Relaxed point defects in SmBi3O6 (P21/c)

Each is one defect in a periodic cell, named by the atoms that it adds and removes. Nearby atoms may have rearranged, and its site needn't be the most stable one. Unless it was free, the lattice is the bulk crystal's, which may come from another functional.

O in place of one Sm atom (Bi24O49Sm7, charge +3, atomic moments summing to 1.7 μB), loosely relaxed in r2SCAN:
80
Lattice="-11.2879 0 0.5543 5.0089 0 10.8734 -5.644 11.1137 0.2772" pbc="T T T"
O -5.586 7.101 0.295
O -14.144 7.044 0.731
O -11.301 7.132 0.671
O -8.101 9.869 0.684
O -13.633 9.893 1.09
Bi -1.486 3.074 1.325
Sm -4.271 5.464 1.372
Bi -7.009 3.182 1.55
Sm -9.945 5.408 1.634
Bi -9.616 10.972 1.774
Bi -7.409 8.188 1.865
Bi -12.926 8.099 2.133
Bi -15.292 10.806 2.195
O -6.154 4.815 2.588
O -3.033 3.812 2.815
O -11.84 4.822 2.829
O -2.895 1.068 2.858
O -8.634 3.794 3.097
O -3.059 6.68 3.058
O -8.669 1.036 3.171
O -8.737 6.65 3.214
O -8.751 9.375 3.216
O -5.706 9.833 3.475
O -14.307 9.381 3.593
O -11.192 10.337 3.934
Bi -1.936 5.204 4.098
Bi -4.281 2.453 4.22
Bi -9.87 2.539 4.412
Bi -7.687 5.318 4.441
Bi -4.332 8.41 4.397
Sm -7.476 10.806 4.62
Bi -10.24 8.603 4.675
Sm -13.064 10.95 5.094
O -3.559 4.142 5.412
O -3.074 1.351 5.621
O -9.344 4.326 5.576
O -0.251 1.046 5.741
O -8.685 1.562 5.833
O -3.136 9.507 5.841
O -6.017 1.429 5.879
O -2.56 6.739 5.961
O -8.894 9.603 6.033
O -8.517 6.767 6.295
O 0.299 0.045 6.5
O -5.904 9.961 6.467
O -11.675 9.331 6.603
Bi -4.181 5.724 7.001
Sm -4.605 0.097 7.073
Bi -1.937 2.721 7.12
Bi -1.909 8.373 7.185
Bi -7.451 2.512 7.288
Bi -10.066 5.645 7.28
Bi -7.823 8.328 7.647
O 2.517 1.519 8.226
O -2.966 4.469 8.205
O -3.268 1.585 8.325
O -0.622 7.046 8.299
O -3.426 7.342 8.426
O -9.051 4.358 8.633
O -6.074 1.302 8.701
O -0.723 1.826 8.765
O -6.112 6.653 8.785
O -1.573 9.699 8.761
O -9.185 7.128 8.857
O -8.962 9.933 8.932
Bi 1.019 2.853 9.496
Bi 3.715 0.375 9.557
Bi -4.716 2.927 9.75
Bi -2.354 0.255 9.917
Sm -2.023 5.812 9.924
Bi -4.987 8.053 9.956
Sm -7.732 5.706 10.205
Bi -10.606 8.214 10.261
O -0.546 4.097 10.748
O 1.806 1.441 10.896
O -3.985 1.283 10.968
O 2.253 4.222 10.953
O -6.287 3.922 11.061
O -3.357 4.228 11.191
O -3.586 6.996 11.205

O in place of one Sm atom (Bi24O49Sm7, charge -1), loosely relaxed in r2SCAN:
80
Lattice="-11.2879 0 0.5543 5.0089 0 10.8734 -5.644 11.1137 0.2772" pbc="T T T"
O -8.479 6.995 0.458
O -5.621 7.087 0.518
O -14.117 7.056 0.745
O -11.213 7.122 0.693
O -8.13 9.725 0.776
O -13.522 9.885 1.03
Bi -1.437 3.104 1.345
Sm -4.262 5.445 1.424
Bi -6.989 3.151 1.676
Sm -9.927 5.442 1.705
Bi -7.327 8.123 1.993
Bi -9.504 10.95 1.983
Bi -12.854 8.147 2.173
Bi -15.272 10.813 2.262
O -2.953 3.868 2.819
O -6.018 4.725 2.773
O -2.685 1.067 2.959
O -11.719 4.745 3.003
O -2.879 6.644 2.951
O -8.612 1.108 3.147
O -8.563 3.899 3.129
O -8.673 6.683 3.275
O -8.596 9.46 3.384
O -5.431 10.228 3.438
O -14.177 9.427 3.507
O -11.135 10.323 3.731
Bi -4.252 2.404 4.212
Bi -1.926 5.243 4.169
Bi -4.453 8.472 4.414
Bi -9.825 2.592 4.483
Bi -7.621 5.368 4.549
Bi -10.183 8.712 4.786
Sm -7.162 10.808 4.838
Sm -13.007 10.96 5.034
O -0.287 1.633 5.408
O -3.49 3.998 5.478
O -3.044 1.351 5.677
O -5.871 1.546 5.673
O -9.219 4.321 5.662
O -6.217 8.733 5.72
O -3.217 9.612 5.709
O -8.586 1.54 5.85
O -2.951 6.808 5.955
O -8.837 9.685 6.135
O -0.039 0.565 6.437
O -8.361 6.8 6.368
O -11.615 9.565 6.397
Bi -2.069 2.762 6.989
Sm -4.563 0.089 7.061
Bi -4.427 5.779 7.183
Bi -2.073 8.518 7.175
Bi -7.345 2.453 7.286
Bi -9.985 5.785 7.463
Bi -7.471 8.387 7.471
O -0.865 0.844 7.582
O -6.355 0.82 8.34
O 2.554 1.728 8.289
O -3.255 1.705 8.42
O -3.294 4.411 8.403
O -0.336 6.525 8.609
O -3.424 7.125 8.582
O -8.932 4.449 8.701
O -6.071 6.763 8.7
O -3.068 9.756 8.811
O -9.053 7.215 8.878
O -9.3 10.04 9.119
Bi 3.49 0.236 9.517
Bi 1.14 2.923 9.468
Bi -4.608 2.97 9.826
Bi -2.413 0.14 9.941
Sm -1.976 5.735 9.991
Bi -4.705 8.2 9.991
Sm -7.621 5.808 10.211
Bi -10.534 8.064 10.267
O 1.907 1.419 10.844
O -0.648 4.046 10.937
O 2.249 4.21 10.913
O -3.849 1.33 11.032
O -6.273 4.066 11.15
O -3.411 4.156 11.241

O in place of one Sm atom (Bi24O49Sm7, charge -3), loosely relaxed in r2SCAN:
80
Lattice="-11.2879 0 0.5543 5.0089 0 10.8734 -5.644 11.1137 0.2772" pbc="T T T"
O -2.618 4.169 0.142
O -8.46 7.011 0.464
O -5.604 7.073 0.598
O -11.212 7.06 0.75
O -14.062 7.006 0.777
O -7.93 9.801 0.814
O -13.494 9.766 0.92
Bi -1.298 3.054 1.424
Sm -4.19 5.442 1.479
Sm -9.858 5.388 1.688
Bi -7.074 3 1.771
Bi -9.541 10.839 1.936
Bi -7.271 8.109 1.981
Bi -15.014 10.918 2.057
Bi -12.816 8.132 2.2
O -5.955 4.635 2.677
O -2.848 3.806 2.826
O -2.806 1.012 2.871
O -8.228 1.094 2.968
O -2.804 6.6 3.018
O -8.538 3.851 3.073
O -11.553 4.595 3.073
O -8.685 6.629 3.327
O -8.652 9.39 3.345
O -5.419 10.311 3.415
O -14.193 9.438 3.452
O -11.208 10.203 3.649
Bi -4.286 2.5 4.109
Bi -1.925 5.192 4.304
Bi -4.524 8.571 4.294
Bi -9.984 2.498 4.54
Bi -7.735 5.286 4.617
Bi -10.247 8.592 4.697
Sm -7.213 10.894 4.838
O -0.472 1.816 5.029
Sm -13.025 10.908 5.011
O -3.684 4.243 5.302
O -3.194 1.38 5.511
O -5.959 1.538 5.608
O -9.407 4.274 5.638
O -6.285 8.776 5.623
O -3.267 9.562 5.67
O -8.699 1.434 5.902
O -8.929 9.576 6.035
O -2.633 6.72 6.093
O -11.632 9.49 6.314
O -8.406 6.729 6.399
Sm -4.529 0.076 6.946
Bi -1.617 2.218 6.907
Bi -4.261 5.745 7.135
O -1.599 0.084 7.156
Bi -7.334 2.357 7.195
Bi -2.064 8.608 7.219
Bi -7.512 8.48 7.352
Bi -10.157 5.938 7.548
O -6.537 0.633 8.157
O -3.354 1.641 8.354
O 2.594 1.933 8.424
O -3.225 4.466 8.468
O -0.396 6.891 8.526
O -3.375 7.199 8.593
O -6.023 6.716 8.793
O -3.265 9.881 8.819
O -0.424 1.942 8.858
O -9.35 4.522 8.907
O -9.033 7.214 8.92
O -9.441 9.976 9.054
Bi -2.244 0.152 9.518
Bi 3.414 0.245 9.531
Bi 1.149 2.964 9.635
Bi -4.417 2.995 9.773
Sm -1.879 5.825 9.958
Bi -4.772 8.135 9.97
Sm -7.581 5.776 10.252
Bi -10.364 8.227 10.316
O -0.279 4.195 10.623
O 1.821 1.397 10.879
O -3.539 1.394 10.99
O -6.19 4.073 11.153
O -3.228 4.18 11.216

O in place of one Sm atom (Bi24O49Sm7, charge +2, atomic moments summing to 0.8 μB), loosely relaxed in r2SCAN:
80
Lattice="-11.2879 0 0.5543 5.0089 0 10.8734 -5.644 11.1137 0.2772" pbc="T T T"
O -8.42 7.106 0.553
O -5.543 7.305 0.558
O -7.717 9.922 0.936
O -13.724 9.911 1.007
Bi -1.365 3.12 1.428
Sm -4.192 5.534 1.426
Bi -6.907 3.299 1.634
Sm -9.893 5.469 1.638
Bi -9.42 10.883 1.816
Bi -7.169 8.132 2.027
Bi -12.865 8.323 2.245
Bi -15.462 10.792 2.317
O -6.214 5.025 2.646
O -2.867 1.029 2.941
O -2.976 3.919 2.882
O -11.782 4.885 2.881
O -2.831 6.739 2.987
O -8.685 3.824 3.17
O -8.775 1.043 3.304
O -5.582 9.966 3.333
O -8.93 6.671 3.418
O -8.639 9.43 3.404
O -14.296 9.409 3.505
O -11.461 9.788 3.636
O -0.322 1.984 3.967
Bi -1.836 5.274 4.114
Bi -4.175 2.379 4.26
Bi -4.448 8.314 4.439
Bi -9.665 2.52 4.557
Bi -7.773 5.401 4.608
Bi -10.054 8.462 4.684
Sm -7.169 10.821 4.723
Sm -12.974 10.831 5.106
O -3.376 3.922 5.642
O -2.913 1.322 5.668
O -5.863 1.451 5.659
O -9.399 4.258 5.697
O -6.384 8.548 5.672
O -3.277 9.553 5.697
O -3.102 6.74 5.864
O -8.633 1.438 6.011
O -8.893 9.673 6.105
O -8.541 6.791 6.31
O -11.743 9.737 6.757
Bi -1.951 2.847 6.982
Sm -4.489 0.167 7.105
Bi -4.261 5.606 7.155
Bi -2.067 8.562 7.201
O -6.358 10.612 7.244
Bi -7.295 2.516 7.307
Bi -7.637 8.422 7.404
Bi -10.157 5.85 7.552
O -0.749 0.485 7.816
O -2.748 4.517 8.204
O 2.701 1.803 8.347
O -3.065 1.745 8.428
O -6.003 1.267 8.55
O -6.339 7.269 8.641
O -9.027 4.527 8.73
O -0.265 6.627 8.713
O -3.598 6.99 8.72
O -9.072 7.345 8.749
O -2.816 9.813 8.829
O -8.744 9.979 8.912
Bi 1.202 2.941 9.511
Bi 3.621 0.302 9.627
Bi -4.651 2.938 9.789
Bi -2.339 0.226 10.042
Sm -1.958 5.827 10.04
Bi -4.767 8.213 10.029
Sm -7.675 5.834 10.202
Bi -10.488 8.182 10.325
O 1.917 1.279 10.807
O -4.039 1.279 10.944
O 2.287 4.18 10.948
O -0.553 4.128 10.96
O -6.245 3.99 11.103
O -3.347 4.207 11.229
O -6.113 7.058 11.378
O -9.122 7.031 11.52

O in place of one Sm atom (Bi24O49Sm7, charge +4, atomic moments summing to 0.9 μB), loosely relaxed in r2SCAN:
80
Lattice="-11.2879 0 0.5543 5.0089 0 10.8734 -5.644 11.1137 0.2772" pbc="T T T"
O -5.601 7.088 0.296
O -11.313 7.107 0.639
O -14.146 7.008 0.707
O -8.121 9.88 0.687
O -13.65 9.872 1.073
Bi -1.461 3.052 1.328
Sm -4.288 5.42 1.357
Sm -9.946 5.407 1.617
Bi -7.156 3.093 1.705
Bi -7.424 8.176 1.832
Bi -9.64 10.955 1.815
Bi -12.936 8.074 2.112
Bi -15.287 10.81 2.23
O -6.161 4.751 2.531
O -2.874 1.07 2.842
O -3.015 3.809 2.783
O -11.85 4.821 2.788
O -3.068 6.685 3.014
O -8.683 3.788 3.128
O -8.644 1.069 3.188
O -8.777 6.648 3.225
O -8.742 9.37 3.22
O -5.649 9.898 3.48
O -14.262 9.397 3.602
O -11.138 10.404 3.974
Bi -1.932 5.225 4.066
Bi -4.259 2.457 4.201
Bi -4.319 8.431 4.385
Bi -9.885 2.513 4.503
Bi -7.749 5.358 4.506
Sm -7.46 10.813 4.616
Bi -10.235 8.621 4.675
Sm -13.042 10.959 5.115
O -3.521 4.152 5.383
O -3.056 1.36 5.609
O -9.366 4.322 5.619
O -0.235 1.053 5.734
O -3.141 9.522 5.844
O -8.652 1.55 5.895
O -5.99 1.479 5.895
O -2.546 6.751 5.951
O -8.881 9.602 6.035
O -8.567 6.758 6.285
O 0.314 0.054 6.502
O -5.905 9.976 6.489
O -11.678 9.362 6.631
Bi -4.177 5.723 6.97
Sm -4.564 0.105 7.067
Bi -1.916 2.744 7.099
Bi -1.925 8.389 7.188
Bi -7.384 2.526 7.295
Bi -10.179 5.706 7.304
Bi -7.825 8.314 7.633
O -2.997 4.448 8.192
O -3.183 1.56 8.329
O 2.516 1.665 8.323
O -0.619 7.047 8.274
O -3.423 7.308 8.419
O -6.103 1.265 8.674
O -0.569 1.926 8.693
O -9.343 4.36 8.765
O -6.128 6.64 8.753
O -9.193 7.096 8.828
O -1.676 9.678 8.805
O -8.964 9.909 8.946
Bi 1.043 2.889 9.524
Bi 3.682 0.375 9.576
Bi -4.677 2.915 9.758
Bi -2.341 0.208 9.937
Sm -2.012 5.782 9.898
Bi -4.981 8.035 9.925
Sm -7.722 5.698 10.194
Bi -10.607 8.193 10.271
O -0.389 4.147 10.526
O 1.739 1.467 10.9
O 2.276 4.151 10.904
O -3.957 1.258 10.971
O -6.26 3.915 11.038
O -3.324 4.184 11.195
O -3.586 6.979 11.195

O in place of one Sm atom (Bi24O49Sm7, charge -4, atomic moments summing to 0.9 μB), loosely relaxed in r2SCAN:
80
Lattice="-11.2879 0 0.5543 5.0089 0 10.8734 -5.644 11.1137 0.2772" pbc="T T T"
O -2.626 4.244 0.184
O -8.459 7.028 0.48
O -5.621 7.094 0.633
O -14.082 7.03 0.785
O -11.208 7.091 0.764
O -7.887 9.815 0.821
O -13.49 9.779 0.934
Bi -1.324 3.094 1.408
Sm -4.196 5.463 1.496
Bi -7.027 3.054 1.718
Sm -9.871 5.404 1.695
Bi -9.5 10.865 1.895
Bi -7.251 8.118 1.996
Bi -15.008 10.929 2.053
Bi -12.819 8.14 2.206
O -5.97 4.669 2.754
O -2.797 1.026 2.866
O -2.864 3.817 2.853
O -8.215 1.09 2.952
O -8.535 3.855 3.05
O -11.574 4.635 3.074
O -2.803 6.61 3.052
O -8.652 6.623 3.325
O -8.651 9.406 3.34
O -5.423 10.312 3.422
O -14.209 9.439 3.455
O -11.23 10.173 3.616
Bi -4.303 2.502 4.123
Bi -1.934 5.185 4.32
Bi -4.516 8.576 4.304
Bi -9.998 2.503 4.523
Bi -7.691 5.246 4.575
Bi -10.245 8.589 4.671
Sm -7.214 10.901 4.839
Sm -13.018 10.912 4.995
O -0.45 1.806 5.058
O -3.707 4.239 5.325
O -3.185 1.389 5.504
O -5.956 1.523 5.583
O -9.418 4.284 5.604
O -6.259 8.806 5.645
O -3.248 9.56 5.681
O -8.697 1.444 5.855
O -8.926 9.557 6.021
O -2.662 6.719 6.096
O -11.631 9.47 6.282
O -8.324 6.727 6.401
Sm -4.535 0.063 6.922
Bi -1.631 2.2 6.948
O -1.634 0.058 7.129
Bi -7.368 2.341 7.212
Bi -4.277 5.743 7.155
Bi -2.047 8.586 7.216
Bi -7.499 8.5 7.36
Bi -10.038 5.909 7.515
O -6.529 0.601 8.113
O -3.395 1.627 8.331
O 2.534 1.808 8.317
O -3.227 4.459 8.479
O -0.366 6.82 8.566
O -3.373 7.192 8.595
O -9.092 4.531 8.771
O -6.011 6.734 8.81
O -3.233 9.836 8.826
O -9.013 7.259 8.93
O -0.623 1.847 8.992
O -9.51 9.985 9.046
Bi -2.258 0.146 9.513
Bi 3.433 0.243 9.501
Bi 1.092 2.944 9.606
Bi -4.429 2.996 9.77
Sm -1.878 5.825 9.99
Bi -4.763 8.142 9.976
Sm -7.604 5.784 10.254
Bi -10.383 8.233 10.295
O -0.407 4.19 10.806
O 1.883 1.366 10.858
O -3.528 1.405 10.975
O -6.191 4.082 11.148
O -3.27 4.198 11.22

O in place of one Bi atom (Bi23O49Sm8, charge +1), loosely relaxed in r2SCAN:
80
Lattice="-11.2879 0 0.5543 5.0089 0 10.8734 -5.644 11.1137 0.2772" pbc="T T T"
O -5.55 7.131 0.275
O -8.451 6.836 0.475
O -14.101 6.928 0.722
O -11.18 6.79 0.753
O -8.138 9.738 0.807
O -13.683 9.747 1.05
Sm -4.271 5.367 1.278
Bi -1.524 2.797 1.5
O -6.498 4.921 1.576
Sm -9.644 5.036 1.61
Bi -7.344 7.906 2.007
Bi -9.758 10.716 2.054
Bi -12.959 8.014 2.225
Bi -15.402 10.703 2.281
O -6.083 5.762 2.723
O -2.978 3.748 2.779
O -3.03 1.037 2.887
O -11.501 4.243 2.874
O -2.94 6.545 2.905
O -8.813 0.967 3.226
O -8.522 3.79 3.305
O -8.797 6.591 3.256
O -8.73 9.321 3.367
O -5.635 10.128 3.438
O -14.343 9.279 3.571
O -11.219 10.245 3.802
Bi -4.406 2.516 4.213
Bi -2.06 5.221 4.239
Bi -9.924 2.643 4.42
Bi -7.728 5.335 4.563
Bi -4.602 8.617 4.571
Sm -7.391 10.909 4.767
Bi -10.248 8.611 4.871
Sm -13.065 10.968 5.015
O -3.759 4.331 5.249
O -0.536 1.396 5.615
O -6.058 1.5 5.728
O -3.207 1.502 5.668
O -9.321 4.307 5.776
O -3.268 9.753 5.766
O -8.769 1.475 6.001
O -2.647 6.794 6.018
O -8.894 9.739 6.101
O -6.011 9.535 6.196
O -8.59 6.927 6.276
O -11.647 9.561 6.565
Sm 1.081 0.191 6.782
Bi -1.721 2.644 6.967
Sm -4.544 0.215 7.077
Bi -4.449 5.857 7.122
Bi -7.379 2.668 7.183
Bi -1.949 8.392 7.288
Bi -10.083 5.759 7.441
Bi -7.661 8.447 7.566
O 2.695 1.626 8.176
O -0.077 1.798 8.267
O -3.614 4.296 8.269
O -0.521 6.928 8.322
O -2.96 1.636 8.439
O -5.754 1.749 8.46
O -3.417 7.048 8.644
O -9.004 4.302 8.669
O -6.116 6.672 8.696
O -3.759 10.003 8.801
O -9.05 7.044 8.915
O -8.919 10.006 8.916
Bi 1.324 2.877 9.375
Bi -4.459 2.842 9.69
O -0.076 4.225 10.043
Sm -1.938 5.609 9.99
Bi -2.479 11.045 10.038
Bi -2.365 0.123 10.083
Bi -4.875 7.927 10.09
Sm -7.55 5.645 10.231
Bi -10.485 8.085 10.272
O 1.741 1.271 10.698
O -6.024 3.849 10.672
O -4.138 1.041 10.796
O -3.249 3.907 10.944
O 2.466 3.99 10.921

O in place of one Bi atom (Bi23O49Sm8, charge +3), loosely relaxed in r2SCAN:
80
Lattice="-11.2879 0 0.5543 5.0089 0 10.8734 -5.644 11.1137 0.2772" pbc="T T T"
O -8.394 4.235 0.513
O -8.655 6.971 0.538
O -11.386 4.089 0.585
O -8.042 9.735 0.648
O -14.283 6.956 0.8
O -5.945 7.095 1.018
O -11.368 7.072 1.103
Bi -1.461 2.928 1.412
Bi -6.967 3.025 1.594
Sm -4.276 5.442 1.568
Bi -9.665 10.882 1.66
Sm -9.922 5.299 1.854
Bi -7.466 8.151 1.952
Bi -12.93 8.286 2.049
O -2.963 1.025 2.663
O -2.767 4.022 2.817
O -5.832 4.408 3.044
O -15.467 11.066 3.018
O -9.133 1.133 3.081
O -8.887 9.325 3.108
O -8.289 6.584 3.208
O -3.223 6.782 3.232
O -6.208 9.228 3.18
O -8.459 3.743 3.261
O -11.241 3.931 3.396
O -11.48 9.997 3.442
O -14.743 9.937 3.606
Bi -4.288 2.668 4.11
Bi -2.099 5.472 4.421
Bi -9.94 2.722 4.534
Bi -4.57 8.5 4.516
Sm -7.355 10.89 4.471
Bi -7.453 5.205 4.594
Bi -10.334 8.611 4.678
O -0.147 1.536 4.857
Sm -12.944 10.979 4.95
O -2.965 1.404 5.511
O -5.928 1.625 5.463
O -3.578 4.257 5.451
O -9.282 4.285 5.745
O -3.098 9.682 5.734
O -8.841 9.702 5.85
O -8.671 1.475 5.889
O -5.896 9.683 5.917
O -2.767 6.844 6.17
O -11.569 9.627 6.232
O -8.398 6.874 6.302
Sm 1.095 0.19 6.632
Sm -4.551 0.209 6.87
Bi -1.845 2.569 6.906
Bi -7.32 2.498 7.224
Bi -2.007 8.585 7.297
Bi -4.335 5.792 7.372
Bi -7.667 8.586 7.36
Bi -9.987 5.916 7.589
O -0.71 0.982 7.764
O 2.421 1.759 8.105
O -6.386 0.835 8.179
O -3.303 1.733 8.247
O -3.366 10.051 8.509
O -3.164 4.459 8.553
O -3.378 7.304 8.673
O -9.027 10.04 8.685
O -8.957 4.521 8.775
O -0.189 6.677 8.835
O -8.864 7.333 8.896
O -5.835 6.332 9.167
Bi 3.382 0.267 9.434
Bi 1.047 3.01 9.472
Bi -2.118 0.17 9.646
Bi -4.368 2.978 9.819
Sm -1.931 5.853 10.079
Bi -4.947 8.023 10.101
Bi -10.178 8.349 10.264
Sm -7.707 5.671 10.395
O 1.743 1.252 10.605
O -3.226 1.559 10.907
O -0.676 4.095 11.029
O 2.167 4.077 10.99
O -8.257 9.439 11.204

O in place of one Bi atom (Bi23O49Sm8, charge -1), loosely relaxed in r2SCAN:
80
Lattice="-11.2879 0 0.5543 5.0089 0 10.8734 -5.644 11.1137 0.2772" pbc="T T T"
O -5.593 7.101 0.299
O -8.493 6.865 0.456
O -14.146 7.022 0.697
O -11.254 6.852 0.797
O -7.98 9.784 0.802
O -13.735 9.88 1.018
Bi -1.398 2.907 1.306
Sm -4.24 5.502 1.412
Sm -9.74 5.157 1.658
Bi -9.658 10.702 1.924
Bi -7.282 7.936 1.971
Bi -12.871 8.136 2.148
Bi -15.428 10.703 2.267
O -6.312 5.351 2.489
O -2.901 3.76 2.765
O -2.57 6.504 2.794
O -3.016 0.984 2.863
O -11.54 4.313 3.053
O -8.807 0.928 3.236
O -8.607 3.773 3.231
O -5.497 6.379 3.23
O -8.779 6.59 3.34
O -8.7 9.304 3.31
O -5.669 10.008 3.4
O -14.363 9.255 3.548
O -11.267 10.057 3.659
Bi -4.326 2.48 4.125
Bi -1.792 5.092 4.095
Bi -9.923 2.606 4.443
Bi -7.684 5.233 4.523
Bi -4.59 8.57 4.581
Bi -10.19 8.49 4.741
Sm -7.38 10.861 4.755
Sm -13.031 10.874 4.952
O -3.564 4.199 5.281
O -0.481 1.345 5.535
O -3.209 1.381 5.574
O -5.984 1.45 5.575
O -9.304 4.255 5.78
O -3.246 9.77 5.79
O -8.74 1.412 5.99
O -2.573 6.876 5.975
O -8.889 9.611 6.053
O -5.976 9.527 6.208
O -8.413 6.801 6.318
O -11.636 9.381 6.391
Sm 1.048 0.215 6.791
Bi -1.86 2.641 6.91
Sm -4.573 0.04 7.005
Bi -4.161 5.76 6.963
Bi -7.268 2.329 7.214
Bi -1.92 8.496 7.247
Bi -10.094 5.793 7.386
Bi -7.614 8.377 7.574
O -3.019 4.448 8.119
O -6.524 0.577 8.158
O -3.174 1.608 8.281
O -0.248 1.818 8.341
O 2.485 1.754 8.263
O -0.507 6.881 8.336
O -3.428 7.142 8.592
O -9.277 4.431 8.824
O -6.158 6.67 8.77
O -3.714 10.056 8.811
O -9.084 7.125 8.868
O -8.969 9.989 8.926
Bi 1.115 2.923 9.483
Bi 3.245 0.109 9.629
Bi -4.657 2.99 9.72
Sm -1.997 5.65 9.893
Bi -2.5 0.261 10.008
Bi -4.865 7.956 10.015
Bi -10.541 8.105 10.247
Sm -7.649 5.702 10.261
O -0.277 4.15 10.397
O -4.26 1.163 10.787
O 1.711 1.346 10.768
O -3.435 4.125 10.926
O 2.336 4.092 10.957
O -6.272 3.846 11.104

O in place of one Bi atom (Bi23O49Sm8, charge -3), loosely relaxed in r2SCAN:
80
Lattice="-11.2879 0 0.5543 5.0089 0 10.8734 -5.644 11.1137 0.2772" pbc="T T T"
O -5.659 7.186 0.51
O -11.354 7.111 0.697
O -13.521 9.589 0.691
O -14.25 6.891 0.758
O -7.882 9.878 0.867
Bi -1.438 3.093 1.321
Sm -4.347 5.364 1.395
Bi -7.188 3.13 1.581
Sm -9.995 5.447 1.618
Bi -9.623 10.781 1.86
Bi -7.247 8.163 2.001
Bi -12.983 8.259 2.186
O -6.219 4.747 2.627
O -3.029 3.792 2.79
O -3.021 0.975 2.893
O -11.865 4.783 2.874
O -8.766 3.887 2.955
O -8.376 1.202 3.092
O -3.302 6.566 3.134
O -8.761 9.35 3.325
O -5.895 9.516 3.348
O -8.948 6.613 3.373
O -11.396 9.822 3.447
O -7.061 1.744 3.509
O -14.261 9.343 3.694
Bi -4.331 2.449 4.222
Bi -2.06 5.225 4.157
Bi -9.934 2.428 4.419
Bi -4.339 8.408 4.406
Bi -7.828 5.23 4.47
Bi -10.198 8.469 4.72
Sm -7.283 10.784 4.686
Sm -12.943 10.854 4.892
O -0.274 1.416 5.235
O -3.606 4.154 5.394
O -3.048 1.312 5.616
O -9.402 4.154 5.593
O -5.82 1.513 5.793
O -3.214 9.689 5.844
O -8.696 1.363 5.924
O -2.553 6.835 6.034
O -8.842 9.599 6.039
O -8.391 6.81 6.32
O -11.574 9.516 6.345
O -6.039 9.662 6.327
Sm 1.057 0.154 6.792
Bi -1.776 2.492 6.944
Sm -4.548 0.071 7.04
Bi -4.214 5.801 7.096
Bi -7.295 2.375 7.231
Bi -1.958 8.557 7.266
Bi -10.057 5.892 7.501
Bi -7.61 8.503 7.521
O -0.531 1.204 8.157
O 2.448 1.701 8.169
O -3.249 1.71 8.325
O -3.102 4.494 8.286
O -6.356 0.797 8.358
O -3.416 7.281 8.518
O -0.368 6.741 8.573
O -9.056 4.499 8.678
O -3.336 10.044 8.703
O -5.949 6.404 8.883
O -9.062 7.26 8.91
O -8.892 10.057 8.859
Bi 0.95 2.899 9.442
Bi 3.372 0.28 9.602
Bi -4.647 3.03 9.649
Sm -2.027 5.824 9.944
Bi -2.443 0.261 10.015
Bi -4.983 7.992 9.979
Sm -7.745 5.694 10.241
Bi -10.464 8.152 10.414
O 1.685 1.277 10.728
O -4.078 1.387 10.849
O -0.67 4.124 10.766
O 2.202 4.11 10.93
O -6.352 3.954 11.112
O -3.524 4.254 11.057
O -3.595 7.013 11.271

O in place of one Bi atom (Bi23O49Sm8, charge -5), loosely relaxed in r2SCAN:
80
Lattice="-11.2879 0 0.5543 5.0089 0 10.8734 -5.644 11.1137 0.2772" pbc="T T T"
O -14.269 6.83 0.71
O -5.803 7.031 0.746
O -8.108 9.825 0.706
O -11.364 7.005 0.905
Sm -4.305 5.315 1.384
Bi -1.421 2.784 1.489
Bi -7.007 2.946 1.559
Sm -9.919 5.267 1.691
Bi -7.342 8.207 1.943
Bi -10.044 10.905 2.001
Bi -13.008 8.201 2.235
O -3.13 1.168 2.713
O -0.336 1.304 2.715
O -2.806 3.966 2.755
O -5.744 4.161 2.827
O -5.942 1.108 2.869
O -8.453 3.829 2.988
O -11.37 4.11 3.227
O -3.456 6.622 3.197
O -5.953 9.416 3.199
O -11.47 9.463 3.328
O -8.868 6.597 3.401
O -8.854 9.626 3.435
O -14.292 9.567 3.69
Bi -4.417 2.555 4.052
Bi -2.066 5.415 4.245
Bi -10.154 2.576 4.371
Bi -4.37 8.531 4.381
Sm -7.168 11.067 4.396
Bi -7.773 5.256 4.576
Bi -10.078 8.475 4.766
Sm -12.786 10.93 4.812
O -0.143 1.742 5.426
O -3.432 4.375 5.462
O -2.921 1.331 5.601
O -9.448 4.475 5.618
O -5.818 1.594 5.657
O -8.546 1.276 5.897
O -3.101 9.703 5.878
O -5.939 9.761 6.026
O -2.454 6.893 6.122
O -8.763 9.648 6.108
O -11.471 9.687 6.131
O -8.12 6.9 6.352
Sm 1.13 0.191 6.725
Sm -4.48 0.175 6.96
Bi -1.72 2.448 6.958
Bi -4.18 5.872 7.115
Bi -7.291 2.33 7.246
Bi -7.451 8.686 7.439
Bi -1.972 8.656 7.356
Bi -9.903 6.005 7.454
O -0.736 0.853 8.024
O 2.378 1.757 8.16
O -6.341 0.753 8.283
O -3.289 1.735 8.369
O -3.203 4.546 8.373
O -8.959 4.57 8.592
O -3.361 7.38 8.552
O -0.23 6.696 8.703
O -3.388 10.072 8.66
O -8.867 7.367 8.893
O -9.028 10.062 8.899
O -5.874 6.334 9.004
Bi 0.925 3.014 9.38
Bi -4.631 3.026 9.743
Bi 3.121 0.269 9.764
Bi -2.386 0.28 9.915
Sm -2.01 5.824 9.977
Bi -5.023 7.94 10.111
Sm -7.717 5.61 10.297
Bi -10.256 8.217 10.324
O 1.324 1.228 10.575
O -0.729 4.06 10.842
O 2.093 4.077 10.788
O -3.978 1.38 10.935
O -3.456 4.189 11.119
O -6.324 3.985 11.225
O -3.647 6.873 11.262
O -8.358 9.488 11.502
